Relaxed structures: amorphous Fe62P22B16

A learned potential made each cell by melting and quenching, and DFT then relaxed it at 0 K.

A cell of the glass, with its volume free (16 B, 62 Fe and 22 P atoms), relaxed in r2SCAN:
100
Lattice="10.2806 0 0 0 10.2806 0 0 0 10.2806" pbc="T T T"
Fe 7.599 5.671 0.088
B 9.929 1.472 0.276
P 5.28 7.238 0.35
B 6.372 0.174 0.438
Fe 5.412 2.001 0.372
B 1.226 2.389 0.444
Fe 7.302 8.583 0.38
Fe 10.096 5.805 0.522
Fe 0.943 8.068 0.572
Fe 7.922 1.577 0.705
P 1.961 5.177 0.749
Fe 1.14 0.148 0.943
P 7.449 3.714 1.007
B 4.742 0.127 1.204
Fe 3.495 8.731 1.417
P 9.434 9.035 1.574
P 4.551 3.643 1.712
P 8.194 6.893 1.748
Fe 3.877 6.004 1.82
Fe 0.039 2.177 2.195
Fe 2.248 3.214 2.169
Fe 6.439 0.48 2.407
Fe 6.243 5.374 2.514
P 1.972 7.713 2.612
P 6.74 8.586 2.631
Fe 8.761 4.719 2.685
B 4.857 9.538 2.736
Fe 6.51 2.892 2.79
Fe 10.045 7.184 2.804
Fe 4.121 1.336 2.962
P 8.351 1.384 2.969
Fe 1.555 5.48 3.035
P 1.816 1.111 3.172
Fe 4.995 7.58 3.449
Fe 0.586 9.525 3.445
P 0.386 3.709 3.776
Fe 3.091 9.368 3.849
Fe 8.469 9.498 3.772
Fe 4.425 3.925 3.885
Fe 7.634 6.94 3.96
B 5.8 1.676 4.202
P 3.511 6.045 4.226
Fe 8.463 3.122 4.557
B 7.446 4.92 4.553
Fe 9.915 1.229 4.663
Fe 5.914 9.858 4.682
B 6.291 3.386 4.802
Fe 1.546 7.334 4.804
P 9.506 7.645 4.906
Fe 9.555 5.285 5.089
Fe 5.608 5.664 5.112
Fe 2.316 1.023 5.277
B 6.184 7.774 5.295
P 3.19 2.979 5.398
P 7.888 0.56 5.591
Fe 4.023 7.837 5.69
P 4.076 10.213 5.733
Fe 1.073 3.316 5.797
B 5.053 3.659 6.037
Fe 0.402 9.365 5.956
Fe 7.93 8.663 6.215
Fe 6.068 1.692 6.266
Fe 7.649 6.317 6.495
Fe 7.293 3.96 6.623
P 0.809 1.283 6.734
B 5.577 7.099 6.808
P 2.087 7.834 6.936
P 0.569 5.011 7.014
Fe 10.221 7.126 6.961
Fe 5.751 9.202 7.231
Fe 9.139 0.499 7.391
Fe 5.283 5.229 7.434
B 7.723 2.045 7.515
Fe 9.538 3.03 7.469
Fe 2.835 2.259 7.636
Fe 2.99 9.864 7.647
B 9.311 8.83 7.733
Fe 5.073 3.031 8.206
Fe 3.983 7.153 8.245
P 4.735 0.875 8.288
B 7.036 5.244 8.382
Fe 9.09 5.242 8.388
B 7.685 9.078 8.413
P 3.403 4.84 8.53
Fe 0.857 9.176 8.541
Fe 6.538 7.254 8.628
Fe 6.901 0.656 8.82
Fe 1.492 6.481 8.828
Fe 0.868 1.526 8.921
Fe 1.247 4.028 8.955
B 8.824 1.719 9.066
Fe 7.311 3.345 9.096
Fe 9.102 7.512 9.233
P 2.764 8.517 9.595
Fe 4.94 9.292 9.685
Fe 9.232 9.95 9.759
Fe 5.284 4.935 9.983
Fe 3.128 0.85 10.082
Fe 3.131 3.276 10.227
Fe 9.549 3.491 10.269

A cell of the glass, with its volume free (16 B, 62 Fe and 22 P atoms), relaxed in r2SCAN:
100
Lattice="10.2645 0 0 0 10.2645 0 0 0 10.2645" pbc="T T T"
Fe 7.291 1.133 0.026
Fe 5.691 7.429 0.05
Fe 5.2 9.988 0.133
B 10.037 8.411 0.151
Fe 3.108 8.851 0.203
B 7.081 9.139 0.227
Fe 1.359 7.17 0.343
Fe 0.909 2.495 0.372
B 9.335 1.099 0.512
P 10.146 5.344 0.601
Fe 3.976 3.553 0.894
Fe 7.372 5.493 0.854
Fe 8.935 3.13 1.24
Fe 1.896 4.586 1.224
P 5.207 5.298 1.169
B 1.846 0.468 1.396
P 4.816 1.554 1.43
Fe 8.774 9.427 1.418
B 7.415 7.704 1.463
B 4.838 8.628 1.669
Fe 9.376 7.087 1.786
B 8.218 1.192 1.852
Fe 6.606 2.929 2.057
Fe 1.047 8.855 2.067
P 2.268 6.556 2.239
Fe 6.499 10.131 2.226
Fe 3.653 10.14 2.272
Fe 0.043 1.218 2.368
Fe 2.555 2.229 2.378
B 0.72 3.264 2.445
Fe 5.74 6.982 2.383
P 8.717 5.058 2.554
B 1.819 0.384 3.118
Fe 4.376 4.56 3.286
B 9.728 8.328 3.36
Fe 7.829 1.57 3.737
Fe 6.854 5.124 3.654
Fe 5.045 1.313 3.78
Fe 9.502 3.417 3.784
Fe 1.526 4.883 3.779
Fe 3.704 6.835 3.884
Fe 7.663 7.959 3.864
Fe 5.064 8.763 3.94
Fe 1.228 7.322 4.13
P 2.856 9.121 4.166
P 2.826 3.164 4.331
B 5.753 6.778 4.349
P 6.245 3.197 4.46
Fe 9.354 6.114 4.453
Fe 0.663 9.699 4.486
P 9.899 1.391 4.597
P 6.701 9.993 4.626
Fe 2.646 1.001 4.991
B 9.563 8.187 5.037
P 0.34 4.073 5.53
P 2.771 5.854 5.548
P 7.325 6.037 5.606
Fe 8.663 10.126 5.65
Fe 5.103 5.301 5.709
Fe 4.457 2.868 5.767
Fe 6.617 1.514 5.905
B 2.105 2.783 6.097
Fe 4.557 10.18 6.056
Fe 5.802 7.728 6.243
Fe 2.39 8.248 6.297
Fe 0.792 6.122 6.456
Fe 0.679 1.127 6.622
P 0.199 9.152 6.639
Fe 8.745 4.572 6.711
Fe 8.462 7.68 6.741
P 8.339 1.247 7.289
B 5.193 1.732 7.332
Fe 3.202 4.595 7.415
Fe 3.06 2.02 7.677
Fe 0.851 3.379 7.674
B 4.824 3.394 7.713
Fe 6.973 3.028 7.828
P 4.798 6.194 7.811
Fe 6.429 0.219 8.078
Fe 7.133 5.809 8.1
P 9.482 6.197 8.109
Fe 2.097 9.884 8.108
Fe 4.474 8.39 8.224
P 6.811 8.327 8.343
P 4.192 0.293 8.482
P 2.397 7.559 8.53
Fe 0.306 8.023 8.463
B 1.268 1.468 8.71
Fe 9.482 2.03 8.941
Fe 1.21 5.403 8.946
Fe 8.748 9.785 9.032
Fe 9.142 4.36 9.215
Fe 5.423 4.631 9.259
P 2.724 3.654 9.387
Fe 5.217 2.183 9.456
Fe 8.299 7.431 9.758
Fe 3.526 6.093 9.854
P 7.239 3.508 9.973
Fe 0.64 10.25 10.118
Fe 2.954 1.265 10.152

A cell of the glass, with its volume free (16 B, 62 Fe and 22 P atoms), relaxed in r2SCAN:
100
Lattice="10.3015 0 0 0 10.3015 0 0 0 10.3015" pbc="T T T"
P 3.563 9.616 0.084
B 0.639 9.906 0.269
Fe 4.866 1.154 0.533
Fe 7.154 7.287 0.513
P 8.248 1.632 0.636
B 1.98 6.693 0.611
P 7.364 4.812 0.683
Fe 3.541 5.271 0.716
Fe 9.262 3.499 0.895
Fe 2.774 2.965 1.008
Fe 9.269 8.46 0.99
Fe 2.209 0.686 1.204
Fe 1.017 4.808 1.19
Fe 5.293 3.594 1.317
Fe 7.34 9.949 1.332
B 0.394 6.883 1.434
Fe 1.783 8.609 1.36
B 0.861 2.612 1.536
Fe 9.973 0.705 1.637
Fe 3.794 7.35 1.909
Fe 8.855 5.921 2.122
B 3.807 1.719 2.183
Fe 5.882 5.998 2.214
P 5.892 8.355 2.173
Fe 4.266 9.881 2.294
P 6.065 1.684 2.488
B 1.923 6.552 2.506
Fe 7.379 3.863 2.866
B 8.768 9.664 2.925
P 3.415 3.565 3.011
B 0.416 5.742 2.978
Fe 8.298 1.532 3.142
Fe 10.112 3.525 3.141
Fe 0.048 8.146 3.138
P 1.796 9.854 3.196
Fe 1.859 1.949 3.288
Fe 7.759 7.741 3.371
Fe 6.523 10.096 3.653
P 3.589 6.193 3.847
Fe -0.001 0.436 3.939
Fe 4.4 1.72 4.098
Fe 5.062 4.44 4.14
Fe 3.01 8.356 4.156
P 6.921 5.681 4.284
Fe 1.422 6.352 4.631
P 4.465 9.871 4.607
Fe 6.569 2.269 4.715
Fe 9.32 5.368 4.659
P 8.479 3.287 4.865
B 9.543 7.384 4.875
Fe 8.762 9.314 5.118
P 0.609 2.23 5.181
Fe 2.329 0.463 5.4
Fe 0.848 8.637 5.427
B 7.034 0.485 5.517
Fe 2.869 3.147 5.464
P 6.492 8.788 5.453
B 5.049 3.15 5.736
B 0.242 0.188 5.86
Fe 8.816 1.321 5.856
Fe 7.683 6.98 5.924
B 2.65 7.75 6.015
P 1.098 5.045 6.404
Fe 4.623 1.009 6.498
Fe 5.272 5.271 6.524
Fe 4.499 8.664 6.48
B 9.561 7.654 6.606
Fe 9.649 3.418 6.881
B 2.748 1.73 7.066
Fe 6.585 2.332 7.121
Fe 1.2 7.164 7.3
Fe 7.18 9.817 7.31
P 3.61 6.768 7.446
Fe 9.922 9.441 7.447
Fe 0.73 1.322 7.481
Fe 9.411 5.72 7.549
Fe 4.225 3.208 7.584
Fe 2.487 9.552 7.613
Fe 1.72 3.455 7.801
P 7.188 5.732 7.811
P 8.673 1.528 7.994
Fe 5.829 7.485 8.309
Fe 8.512 7.74 8.508
Fe 4.943 9.991 8.573
Fe 8.004 3.802 8.904
B 0.993 10.192 8.905
Fe 3.008 1.382 9.094
Fe 1.608 5.648 9.062
P 5.477 2.487 9.219
P 10.287 3.995 9.16
Fe 7.025 1.036 9.339
Fe 5.714 4.726 9.294
P 3.158 3.921 9.368
Fe 3.184 7.663 9.504
Fe 0.691 8.117 9.461
P 7.021 9.129 9.516
Fe 9.22 10.237 9.527
Fe 0.674 1.851 9.896
Fe 9.518 6.077 10.025
P 5.014 6.72 10.259

A cell of the glass, with its volume free (16 B, 62 Fe and 22 P atoms), relaxed in r2SCAN:
100
Lattice="10.2538 0 0 0 10.2538 0 0 0 10.2538" pbc="T T T"
Fe 7.729 0.306 0.236
Fe 1.3 8.373 0.351
Fe 5.072 1.206 0.58
Fe 7.761 4.744 0.565
P 9.954 9.884 0.588
P 3.206 5.339 0.675
Fe 10.211 4.239 0.756
B 9.42 6.221 0.76
P 3.197 9.552 0.788
P 8.507 2.663 0.889
Fe 4.32 7.331 0.898
Fe 5.212 4.574 1.097
Fe 0.087 1.694 1.327
Fe 6.664 8.452 1.317
Fe 1.386 5.958 1.551
Fe 2.804 1.391 1.655
P 6.472 0.264 2.136
Fe 6.712 2.486 2.122
P 4.443 2.789 2.139
P 8.497 7.493 2.128
Fe 6.651 6.209 2.347
B 4.645 5.921 2.528
Fe 4.585 9.564 2.563
Fe 0.79 9.986 2.625
B 7.495 4.351 2.672
Fe 9.196 5.435 2.72
P 1.106 7.777 2.659
Fe 8.618 9.849 2.674
P 0.973 4.132 2.838
B 5.138 7.628 2.867
Fe 3.226 4.509 3.164
Fe 3.171 7.135 3.353
P 9.572 1.757 3.477
Fe 1.521 2.078 3.617
Fe 5.664 4.132 3.581
P 2.826 0.122 3.718
Fe 6.79 8.192 4.022
Fe 9.585 7.971 4.13
Fe 1.099 6.04 4.162
Fe 6.529 0.682 4.265
Fe 4.224 1.827 4.301
Fe 7.968 3.123 4.314
Fe 5.058 6.221 4.54
Fe 1.756 8.68 4.617
P 9.625 4.703 4.821
Fe 7.532 5.818 4.79
Fe 10.202 0.229 4.9
B 3.018 5.772 4.966
Fe 4.519 8.817 4.98
P 8.208 9.562 5.163
P 2.373 2.839 5.503
Fe 4.139 4.139 5.607
P 6.313 3.826 5.688
Fe 0.007 2.666 5.756
B 6.085 7.337 5.824
B 1.872 6.945 5.925
Fe 7.976 1.304 6.128
P 5.445 0.44 6.184
Fe 2.029 0.498 6.241
Fe 10.046 6.428 6.224
Fe 8.086 7.693 6.297
Fe 1.894 4.907 6.456
B 2.468 8.503 6.534
Fe 3.894 6.855 6.638
Fe 8.27 4.169 6.742
Fe 0.323 8.912 6.741
B 10.045 0.827 6.867
Fe 4.003 1.921 7.077
Fe 6.603 5.906 7.373
P 0.106 4.476 7.507
Fe 3.962 9.515 7.51
Fe 6.104 8.387 7.58
Fe 1.581 2.557 7.747
P 3.494 4.289 7.711
Fe 5.672 3.629 7.783
Fe 8.491 9.577 7.823
B 9.498 7.665 7.936
Fe 1.314 6.985 8.084
Fe 6.278 0.569 8.282
P 8.333 1.524 8.293
B 7.824 7.551 8.394
P 1.864 9.201 8.48
B 7.57 4.319 8.696
P 4.422 7.588 8.729
Fe 0.392 0.733 8.84
B 4.976 1.913 8.898
Fe 9.109 5.816 8.855
Fe 9.368 3.241 9.042
Fe 4.35 5.56 9.148
Fe 3.075 0.808 9.158
Fe 1.6 4.716 9.281
B 7.112 8.867 9.389
B 6.073 4.682 9.5
Fe 6.739 2.658 9.746
Fe 3.693 3.162 9.734
Fe 6.542 6.721 9.875
Fe 5.131 9.327 9.856
B 0.562 6.524 9.995
P 1.515 2.446 10.103
Fe 8.883 8.037 10.136
